Relaxed structures: P63/mmc WB2(0001) on P-31c Ti3O(0001)

3 cells of WB2(0001) on 1 of Ti3O(0001), with [01-10] along [11-20]; the film is strained by −1.5% and −1.5% in the plane and +1.0% along its normal. The learned potential PET-MAD placed the film on the substrate, for up to three pairs of terminations. DFT then relaxed up to 6 Å on each side of the interface, with the rest of the substrate held and the rest of the film rigid, and the same atoms of each slab alone.

The interface (24 B, 6 O, 18 Ti and 12 W atoms), relaxed in r2SCAN+rVV10:
60
Lattice="5.127 0 0 -2.5635 4.4401 0 0 0 40.32" pbc="T T F"
O 2.557 1.48 6.843
O 2.559 4.439 6.845
Ti 3.449 0.066 7.791
Ti 0.888 1.416 7.792
Ti 3.342 2.962 7.789
Ti -0.831 1.481 10.055
Ti 1.696 2.976 10.053
Ti -0.865 4.416 10.053
O 0 2.959 11.291
O 2.562 4.439 11.284
Ti 0.827 1.482 12.544
Ti -1.693 2.983 12.544
Ti 0.866 4.415 12.544
Ti 1.697 0.03 14.766
Ti 4.26 1.459 14.765
Ti 1.743 2.961 14.765
O 0.002 0.004 16.015
O 2.567 1.483 16.014
Ti 3.435 0.028 17.246
Ti 0.873 1.457 17.244
Ti 3.39 2.964 17.245
Ti 1.717 0.008 19.543
Ti -0.846 1.487 19.542
Ti 1.718 2.965 19.543
B 0.009 0.007 21.114
B 3.426 0.006 21.146
B 0.863 1.486 21.146
B 2.572 1.487 21.114
B -1.701 2.966 21.146
B 0.009 2.967 21.109
W 1.716 0.006 22.79
W -0.846 1.486 22.79
W 1.718 2.965 22.79
B 3.427 0.007 24.362
B 0.864 1.487 24.362
B -1.7 2.967 24.362
B 1.717 0.006 24.984
B -0.846 1.485 24.984
B 1.717 2.966 24.984
W 3.428 0.008 26.588
W 0.864 1.488 26.588
W -1.699 2.968 26.588
B 0.01 0.008 28.211
B 1.719 0.008 28.212
B -0.844 1.488 28.212
B 2.574 1.488 28.211
B 0.01 2.968 28.211
B 1.719 2.968 28.212
W 3.427 0.007 29.818
W 0.864 1.487 29.818
W -1.7 2.967 29.818
B 1.719 0.007 31.407
B -0.844 1.487 31.407
B 1.719 2.967 31.407
B 3.429 0.007 32.049
B 0.866 1.487 32.049
B -1.698 2.967 32.049
W 1.719 0.007 33.552
W -0.844 1.487 33.552
W 1.719 2.967 33.552

The strained slab of P63/mmc WB2(0001) alone (24 B and 12 W atoms), relaxed in r2SCAN+rVV10:
36
Lattice="5.127 0 0 -2.5635 4.4401 0 0 0 25.6" pbc="T T F"
B 0.011 0.012 6.591
B 3.43 0.014 6.602
B 0.867 1.494 6.602
B 2.575 1.492 6.591
B -1.697 2.974 6.602
B 0.011 2.972 6.591
W 1.722 0.015 8.221
W -0.842 1.495 8.221
W 1.722 2.975 8.221
B 3.431 0.014 9.813
B 0.867 1.494 9.813
B -1.696 2.974 9.813
B 1.72 0.012 10.417
B -0.843 1.492 10.417
B 1.72 2.972 10.417
W 3.429 0.011 12.023
W 0.865 1.492 12.023
W -1.698 2.972 12.023
B 0.011 0.011 13.646
B 1.72 0.011 13.647
B -0.843 1.491 13.647
B 2.575 1.491 13.646
B 0.011 2.971 13.646
B 1.72 2.971 13.647
W 3.429 0.01 15.253
W 0.865 1.49 15.253
W -1.698 2.97 15.253
B 1.72 0.01 16.842
B -0.843 1.49 16.842
B 1.72 2.97 16.842
B 3.431 0.01 17.484
B 0.867 1.49 17.484
B -1.697 2.97 17.484
W 1.72 0.01 18.987
W -0.843 1.49 18.987
W 1.721 2.97 18.987
